Relaxed structures: amorphous As14Te74Se12

A learned potential made each cell by melting and quenching, and DFT then relaxed it at 0 K.

A cell of the glass, with its volume free (14 As, 12 Se and 74 Te atoms), relaxed in r2SCAN+rVV10:
100
Lattice="15.1259 0 0 0 15.1259 0 0 0 15.1259" pbc="T T T"
Te 14.082 1.024 0.002
Te 4.671 12.514 0.156
Se 8.237 10.619 0.541
Te 10.904 1.124 0.632
As 5.808 10.168 0.734
Te 8.378 3.756 0.827
Te 2.73 9.125 1.003
Te 5.747 0.835 1.053
Te 13.882 12.469 1.138
Te 10.052 13.529 1.072
Te 2.316 3.977 1.329
Te 5.944 5.341 1.517
Te 9.534 7.539 1.51
Te 1.451 12.524 1.645
As 14.869 4.252 1.794
Te 14.324 6.826 2.2
Te 10.532 4.97 2.39
Te 4.176 7.513 2.834
Te 2.045 15.107 2.918
Te 7.506 1.565 2.962
Te 14.205 1.196 3.076
Se 12.275 9.377 3.087
Te 11.396 1.879 3.275
Te 5.968 9.83 3.374
As 9.928 9.188 3.62
Te 10.338 13.087 3.733
Te 3.031 2.885 3.83
Te 13.374 13.204 3.795
Te 7.237 12.685 3.929
Te 6.755 5.986 4.139
Se 1.829 10.16 4.35
Te 13.141 5.873 4.542
Te 0.541 4.18 4.885
As 6.179 3.559 5.035
As 13.262 10.306 5.086
Te 3.379 11.973 5.202
Se 9.775 7.48 5.348
Te 1.541 14.03 5.548
Se 5.279 0.033 5.71
Se 8.488 3.348 5.912
Te 14.421 1.647 5.989
Te 2.088 8.16 6.112
Te 13.943 7.949 6.406
Se 11.294 10.802 6.411
Te 4.895 7.947 6.576
Te 7.101 11.951 6.602
Te 3.474 1.521 6.771
Te 13.072 14.267 6.98
Te 9.307 14.222 7.101
As 10.762 8.579 7.297
Te 4.95 3.83 7.387
As 6.066 14.155 7.765
Te 8.148 6.111 7.949
Te 10.607 1.455 8.025
As 8.064 2.2 7.953
Te 0.743 5.619 8.009
Te 0.032 13.084 8.343
Te 14.379 10.302 8.421
Se 8.914 9.691 8.486
Se 4.015 13.43 8.846
Se 0.42 3.209 8.934
Te 12.019 4.695 8.905
Te 1.927 9.624 8.903
Te 5.229 9.05 9.133
As 7.668 8.009 9.696
As 8.931 14.22 9.756
Te 8.165 4.095 9.861
Te 11.074 12.77 10.01
Se 7.356 12.358 10.149
Te 12.457 7.135 10.201
Te 1.225 0.408 10.397
Te 3.654 1.955 10.359
As 13.825 3.737 10.589
Te 0.079 6.783 10.594
Te 3.52 5.858 10.796
As 5.13 13.003 10.933
Te 13.043 1.251 11.104
Te 2.07 11.255 11.226
As 10.546 2.01 11.606
Te 6.116 5.678 11.883
Te 5.399 0.27 12.157
Te 2.458 3.68 12.243
Te 12.883 10.281 12.338
Te 6.111 9.924 12.443
Te 9.805 8.727 12.612
Te 11.558 13.001 12.744
Te 1.502 14.126 12.715
Se 9.854 0.104 12.957
Te 11.405 3.872 13.312
Te 0.373 10.53 13.303
As 8.398 10.963 13.259
Te 9.11 5.41 13.674
Te 0.03 7.169 13.876
Te 2.91 7.423 13.931
Te 6.133 7.59 14.001
Te 6.898 13.671 14.062
Te 14.793 4.462 14.215
Te 5.772 2.921 14.356
Te 1.744 1.142 14.549
Te 11.56 8.883 14.695

A cell of the glass, with its volume free (14 As, 12 Se and 74 Te atoms), relaxed in r2SCAN+rVV10:
100
Lattice="15.2354 0 0 0 15.2354 0 0 0 15.2354" pbc="T T T"
Te 1.828 1.821 0.137
Te 1.054 11.15 0.629
Te 7.502 15.002 0.675
Te 8.365 8.56 0.845
As 12.916 12.546 0.8
Te 10.406 13.101 1.319
Se 8.971 3.534 1.39
Te 14.05 14.956 1.444
Te 13.261 3.398 1.467
Te 4.124 4.428 1.636
Se 1.821 7.709 1.946
As 10.906 8.866 1.945
Te 9.571 1.03 1.974
Te 4.623 13.086 2.049
Te 2 13.937 2.223
Te 13.448 6.41 2.326
As 5.556 0.252 2.415
As 0.745 5.618 2.395
Te 14.008 9.234 2.5
Te 7.334 6.268 3.14
Te 4.604 9.554 3.093
Te 7.307 10.442 3.17
Te 10.509 11.086 3.452
Te 12.131 2.533 3.809
Te 4.781 6.695 4.067
As 7.014 2.798 4.196
Te 12.657 15.055 4.363
Te 4.577 3.57 4.561
Se 1.414 5.489 4.733
Te 6.623 0.16 4.816
Te 0.945 2.904 4.922
Te 14.598 10.294 5.004
As 9.947 4.79 5.111
Te 0.117 14.957 5.203
Te 10.996 8.699 5.374
Te 6.883 12.227 5.421
Te 8.719 7.152 5.568
Te 1.631 8.971 5.745
Te 4.227 11.433 5.775
As 13.428 5.117 5.876
Se 10.174 12.944 6.372
Te 8.009 3.582 6.477
Te 9.678 0.087 6.933
Se 14.637 3.317 6.945
Te 2.935 0.024 7.004
Se 11.358 4.591 7.024
Te 5.289 8.578 7.335
Se 13.698 7.046 7.37
As 0.793 7.321 7.678
Te 12.915 12.136 7.709
Te 8.846 10.032 7.772
As 0.52 14.537 7.816
Te 4.204 13.041 8.099
Te 3.991 4.807 8.237
Te 5.665 2.317 8.462
Te 0.399 11.728 8.492
Te 12.068 0.691 8.626
Te 9.237 7.504 8.873
Te 7.637 0.003 9.01
Te 6.352 6.507 8.954
Te 6.389 10.421 9.117
Te 1.744 3.542 9.416
Te 0.175 9.08 9.617
Te 14.961 0.847 9.804
As 12.361 13.582 9.857
Te 10.029 12.424 10.147
Te 9.413 2.121 10.153
Te 13.441 3.799 10.192
Te 6.999 3.517 10.695
Te 2.868 8.822 10.722
Te 10.985 4.548 11.223
Te 14.826 6.083 11.194
Te 2.854 0.332 11.417
Te 11.863 9.486 11.36
As 3.084 2.952 11.599
Te 5.964 12.543 11.721
Te 9.251 8.796 11.76
Se 1.53 12.422 11.918
Te 5.632 0.058 12.023
Te 5.579 8.39 12.414
Te 9.317 13.795 12.523
Te 4.884 5.716 12.744
Te 13.018 7.361 12.817
As 2.552 10.412 12.781
Te 11.708 15.012 13.081
Te 1.174 3.604 13.349
Se 8.477 4.895 13.287
Se 13.067 12.899 13.635
Se 0.573 9.552 13.856
Te 11.967 3.677 13.952
Te 0.011 0.069 14.134
Te 9.314 10.494 14.227
Te 6.448 11.461 14.256
As 9.456 2.942 14.362
Te 2.156 13.271 14.421
As 6.537 5.093 14.735
Te 5.169 2.817 14.807
Te 2.941 6.644 15.003
Te 4.718 8.948 15.106
Se 11.809 9.62 15.089

A cell of the glass, with its volume free (14 As, 12 Se and 74 Te atoms), relaxed in r2SCAN+rVV10:
100
Lattice="15.1539 0 0 0 15.1539 0 0 0 15.1539" pbc="T T T"
Te 3.665 6.078 0.146
Te 2.525 9.108 0.149
Se 4.664 10.968 0.053
Se 0.615 7.088 0.241
Te 6.869 8.818 0.336
Te 14.475 3.531 0.498
Te 6.827 0.462 0.604
As 10.412 10.773 0.643
Te 12.401 5.958 0.674
Se 13.813 9.883 0.679
Te 13.78 14.544 0.859
Te 0.786 1.079 1.047
Te 8.957 7.027 0.972
Te 6.161 3.427 1.768
As 14.104 7.761 1.806
As 4.353 12.107 2.13
As 12.333 11.03 2.205
Se 8.637 11.144 2.246
Te 1.706 12.253 2.276
Te 0.469 4.724 2.78
Te 8.156 0.093 3.079
Te 9.687 2.984 3.386
Te 7.956 6.235 3.484
Te 1.632 8.448 3.727
Te 11.672 8.92 3.655
Te 5.493 0.009 4.035
Te 4.574 4.125 3.964
As 5.383 6.692 3.981
Te 1.925 14.384 4.03
Te 11.513 5.181 4.124
Te 4.561 10.321 4.119
Te 11.502 1.012 4.156
As 9.458 10.196 4.333
Te 14.772 2.64 4.404
Se 10.66 12.144 5.103
Te 6.727 11.54 5.394
Te 2.005 6.019 5.577
Te 9.999 6.65 6.001
Te 7.231 3.226 6.132
Te 9.76 15.071 6.076
Se 6.105 6.738 6.286
Se 2.576 1.871 6.364
Te 13.214 3.963 6.354
Te 1.086 9.195 6.351
Te 14.973 11.718 6.397
Te 2.32 12.987 6.444
Te 14.042 14.969 6.429
Te 5.794 13.974 6.48
Te 14.372 6.715 6.567
Te 9.531 2.344 7.4
Te 11.323 11.014 7.386
Te 4.962 8.732 7.533
As 1.131 0.646 7.742
Te 5.33 2.114 7.919
Te 2.098 4.362 8.127
Te 11.84 6.599 8.107
Te 12.638 0.474 8.74
Te 14.908 2.821 8.704
Te 7.319 10.966 8.922
Te 9.643 12.566 8.957
Te 8.469 6.63 9.194
Te 4.119 7.088 9.543
Te 3.154 11.119 9.454
Te 0.689 6.283 9.774
Te 0.115 10.346 9.819
Te 14.068 13.236 9.891
Se 12.565 9.605 10.039
Te 7.191 2.524 10.068
Te 3.491 0.093 10.278
Se 6.339 5.82 10.286
Te 7.873 15.001 10.374
As 3.63 2.792 11.027
Te 9.544 8.608 10.952
Se 10.881 1.064 11.375
Te 7.083 9.946 11.516
As 11.189 5.767 11.728
Te 3.998 11.178 12.043
Te 1.237 14.278 12.139
Te 13.175 4.126 12.236
Te 2.099 5.84 12.214
As 12.799 13.189 12.19
Te 11.984 10.658 12.278
Te 5.176 14.255 12.288
Te 8.987 4.523 12.419
Te 0.251 9.649 12.498
Te 5.699 2.823 12.641
As 2.753 8.779 12.629
Te 1.721 3.027 12.78
As 9.073 0.574 12.896
As 12.571 1.691 13.017
As 9.191 13.234 13.237
Te 5.703 7.1 13.679
Te 11.207 7.467 13.746
Te 14.775 12.766 14.032
Te 3.11 14.827 14.193
Se 7.16 13.222 14.533
Te 10.861 1.495 15.03
Te 3.915 3.224 15.131
Te 9.425 3.958 15.062
Se 10.794 13.07 15.08

A cell of the glass, with its volume free (14 As, 12 Se and 74 Te atoms), relaxed in r2SCAN+rVV10:
100
Lattice="15.1766 0 0 0 15.1766 0 0 0 15.1766" pbc="T T T"
As 7.398 0.762 0.071
Te 3.466 4.738 0.109
Te 12.688 9.246 0.173
Te 7.232 8.725 0.383
Se 15.085 4.242 0.501
As 0.242 6.628 0.623
Te 3.173 0.714 0.706
Te 3.283 11.564 0.745
As 9.004 10.682 0.759
Te 11.899 1.922 1.034
Se 10.314 6.356 1.104
Te 0.42 0.338 1.153
Te 1.018 10.014 1.244
As 5.182 3.196 1.393
Se 10.628 13.279 1.352
Te 2.701 6.864 1.713
Te 13.184 13.421 1.732
Te 13.32 3.875 2.363
Te 10.98 8.659 2.387
Se 7.806 11.805 2.573
Te 6.776 4.803 2.735
Te 8.45 2.585 2.864
Te 6.976 0.261 3.276
Te 3.703 0.905 3.49
As 9.837 12.763 3.616
Te 4.236 10.123 3.725
Te 14.984 10.64 3.666
As 6.768 9.242 3.863
Te 12.723 15.086 4.006
As 1.477 3.929 4.139
Te 13.966 6.704 4.143
Se 11.186 10.95 4.274
Te 1.084 1.302 4.381
Se 9.25 7.061 4.761
Te 5.074 7.538 4.929
Te 0.696 8.541 5.185
Se 3.562 4.079 5.329
Te 10.66 4.368 5.331
Te 5.371 12.57 5.413
Te 2.498 13.023 5.37
Se 7.753 10.494 5.731
Te 14.886 4.79 5.928
Te 13.91 13.673 6.055
Te 6.398 15.13 6.084
Te 9.621 0.595 6.518
Te 12.003 2.128 6.509
Te 7.234 6.255 6.497
Te 10.734 8.236 6.499
Te 8.176 3.513 6.686
Te 2.392 0.069 7.02
As 2.845 5.573 7.11
Te 11.698 12.286 7.224
Te 2.462 10.587 7.332
Te 11.463 5.855 7.818
Te 6.71 9.555 7.914
Se 5.034 5.596 8.182
Te 13.505 9.876 8.161
Te 5.516 2.818 8.489
Te 1.907 3.597 8.708
Te 0.34 11.631 8.798
As 7.657 11.86 8.83
Te 2.592 8.205 9.094
Te 9.125 0.297 9.256
Te 6.279 0.065 9.408
Te 12.548 13.787 9.446
Te 3.397 14.025 9.468
Te 14.925 7.639 9.617
Te 9.877 10.816 9.759
Te 14.683 4.546 9.857
Te 8.054 6.58 10.009
Te 11.965 7.458 10.264
Te 13.469 1.906 10.374
Te 1.313 0.433 10.483
Te 10.789 3.121 10.518
Se 6.295 12.017 10.799
Te 5.874 8.096 11.013
As 5.657 3.036 11.111
As 10.584 13.063 11.075
Te 2.985 10.03 11.322
Te 3.78 4.883 11.458
Te 7.995 4.352 11.619
Te 11.663 5.277 12.043
Te 14.27 9.767 12.543
Te 7.069 10.281 12.553
Te 2.148 1.722 12.78
Se 11.798 12.395 13.022
Te 14.517 12.527 13.002
Te 13.25 1.639 13.216
Te 0.684 6.576 13.176
As 1.495 9.127 13.332
Te 9.337 1.006 13.428
Te 5.05 6.43 13.385
Te 2.44 12.379 13.355
Te 10.564 9.211 13.561
As 0.214 0.118 13.678
Te 8.381 12.619 13.959
Te 5.967 13.902 14.314
Se 6.242 2.722 14.435
As 9.089 7.147 14.441
Te 10.102 3.402 14.61

A cell of the glass, with its volume free (14 As, 12 Se and 74 Te atoms), relaxed in r2SCAN+rVV10:
100
Lattice="15.2415 0 0 0 15.2415 0 0 0 15.2415" pbc="T T T"
Te 6.994 6.145 0.057
Te 3.351 7.401 0.122
Se 12.268 8.11 0.132
As 8.901 9.851 0.259
Te 1.207 10.394 0.311
Te 0.917 13.268 0.422
As 12.848 0.175 0.634
Te 2.318 4.57 0.753
Te 10.9 2.055 1.06
Te 9.508 5.753 1.583
Te 4.539 14.8 1.638
Te 1.028 2.18 1.665
As 7.085 14.06 1.752
Te 5.128 3.768 1.996
Te 12.473 5.788 2.016
Te 11.22 11.717 2.285
Te 14.858 9.177 2.351
Te 5.343 6.389 2.914
Te 2.764 10.875 3.133
Se 6.903 11.996 3.099
Te 13.347 15.132 3.211
Te 1.363 7.225 3.341
Se 7.42 0.499 3.432
Te 11.813 3.288 3.401
Te 13.672 12.375 3.355
As 4.669 12.657 3.589
Te 9.962 0.077 3.683
As 9.993 8.504 4.015
Te 4.316 2.57 4.437
Te 1.586 13.205 4.405
Te 15.069 3.539 4.731
Te 7.242 5.755 4.898
Se 7.82 8.255 5.055
Te 10.118 10.883 5.117
Te 2.514 4.492 5.198
Te 11.501 6.976 5.663
Te 1.13 7.663 6.119
Te 4.434 12.776 6.25
Te 10.068 14.272 6.231
Se 1.264 0.259 6.26
Te 13.293 9.085 6.44
As 14.06 0.269 6.452
Te 3.06 9.911 6.548
Te 7.896 2.608 6.595
Te 6.924 11.479 6.579
Te 0.578 11.665 6.863
Te 13.806 4.042 7.092
Te 5.929 0.784 7.191
Se 13.571 13.283 7.198
Te 4.804 5.677 7.414
Te 10.26 1.474 7.547
Te 9.096 6.771 7.789
Te 11.157 10.179 7.898
Te 2.109 14.613 8.533
Te 13.866 1.677 8.668
As 4.083 9.503 9.013
As 6.008 11.186 9.031
Te 2.477 2.456 9.148
As 13.721 7.158 9.075
As 5.088 2.227 9.264
Te 2.747 5.341 9.29
Se 0.745 8.071 9.259
Te 6.589 6.416 9.441
Te 0.149 10.679 9.648
Te 10.442 13.038 9.698
Se 7.878 9.877 9.76
Te 14.726 13.772 9.888
Te 10.662 6.257 10.014
Se 9.887 3.57 10.158
Te 12.235 8.92 10.377
Te 9.378 0.285 10.5
Te 5.554 0.016 10.615
Te 2.812 11.142 10.699
Te 13.642 5.328 11.093
Se 12.424 12.681 11.196
Te 7.043 4.103 11.346
Te 12.099 1.068 12.028
Se 1.08 13.963 12.011
Te 0.922 6.07 12.13
As 7.238 9.737 12.107
Te 5.67 11.93 12.125
As 10.8 3.331 12.385
Te 14.535 2.421 12.7
Te 4.524 4.198 12.688
Te 4.074 6.928 12.691
Te 3.869 0.483 12.751
Te 8.657 6.281 12.976
Te 9.447 10.758 13.075
Te 8.564 14.953 13.195
Te 14.704 10.451 13.314
Te 8.526 2.433 13.639
As 14.557 13.075 13.576
Te 1 0.89 14.499
Se 5.499 11.734 14.711
Te 0.097 6.069 14.838
Te 5.355 1.395 14.914
Te 13.288 4.092 14.987
As 10.044 7.63 15.029
Te 11.846 13.12 15.131
Te 6.324 9.254 15.226

A cell of the glass, with its volume free (14 As, 12 Se and 74 Te atoms), relaxed in r2SCAN+rVV10:
100
Lattice="15.2117 0 0 0 15.2117 0 0 0 15.2117" pbc="T T T"
Te 1.07 1.873 0.09
As 11.873 12.631 0.212
Te 3.877 14.251 0.165
Te 4.158 3.636 0.633
As 13.411 7.575 0.678
Se 13.842 11.331 0.747
Se 13.035 5.212 0.796
Se 9 10.716 0.944
Te 4.996 11.835 0.924
Te 7.69 12.963 1.136
Te 9.29 6.306 1.248
Te 12.704 1.276 1.488
As 7.854 4.105 1.566
Te 2.259 10.365 1.657
Te 9.945 0.817 1.827
Te 1.668 5.564 1.807
Te 3.979 8.218 1.863
Se 5.731 5.19 1.954
Te 6.675 0.89 2.074
Te 1.073 13.869 2.229
Te 11.644 8.467 2.555
Te 0.717 3.086 2.704
Te 3.569 0.001 2.791
Te 15.063 7.49 2.786
As 13.327 10.525 3.017
As 9.593 10.53 3.271
Te 5.814 9.949 3.418
Te 11.497 12.32 3.704
Se 8.664 4.074 3.834
Te 7.392 7.763 4.09
Te 7.775 12.324 4.183
Te 13.261 4.345 4.444
Te 2.051 11.174 4.357
Te 7.545 1.802 4.594
Te 14.798 13.56 4.562
Te 13.562 0.843 4.826
Te 4.453 3.246 4.772
Se 9.707 0.469 4.901
Te 3.696 5.971 5.114
Te 1.97 8.604 5.474
Te 5.345 14.627 5.847
Te 12.236 9.8 6.047
Te 0.228 4.001 6.151
Te 11.498 5.636 6.216
As 1.914 0.49 6.275
Te 5.965 6.953 6.38
As 4.827 12.067 6.368
As 2.966 2.701 6.837
Te 8.623 11.346 6.808
As 14.934 1.495 7.008
Te 10.29 2.231 7.258
Te 14.158 11.307 7.294
Te 13.137 7.495 7.374
Te 8.917 7.724 7.728
Se 2.76 12.274 7.66
Te 7.553 2.373 8.021
Te 7.066 14.846 8.133
Se 6.43 11.681 8.169
Se 2.352 14.51 8.335
Te 1.414 8.047 8.386
Te 11.623 14.591 8.609
Se 4.431 2.443 8.754
As 3.872 8.805 9
Te 10.834 4.154 9.437
Te 9.831 9.762 9.465
Te 8.508 5.704 9.559
Te 12.962 12.24 9.555
Te 5.005 6.524 9.737
Te 2.98 4.309 9.914
Te 1.069 1.942 10.076
As 13.853 2.962 10.309
Te 0.584 6.328 10.634
Te 1.054 10.709 10.731
Te 12.508 0.713 10.851
Te 11.754 8.392 10.903
Se 3.412 9.745 11.217
Te 7.166 8.772 11.32
Te 6.689 0.081 11.456
Te 9.616 12.601 11.781
Te 10.019 2.563 11.893
Te 3.319 0.417 11.994
Te 4.878 13.265 11.985
Te 0.723 14.601 12.052
As 3.685 7.071 12.558
Se 13.581 3.404 12.68
Te 7.509 11.182 12.811
Te 8.3 4.567 12.927
As 10.718 5.67 12.915
Te 14.853 7.689 12.854
Te 11.973 11.681 12.95
Te 1.051 12.061 13.139
Te 4.159 4.369 13.177
Te 0.846 3.809 13.402
Te 10.66 8.226 13.455
Te 5.785 8.126 13.736
Te 6.904 1.213 14.031
Te 9.614 0.484 14.192
Te 1.954 8.013 14.421
Te 12.985 14.839 14.514
As 10.863 4.647 15.15
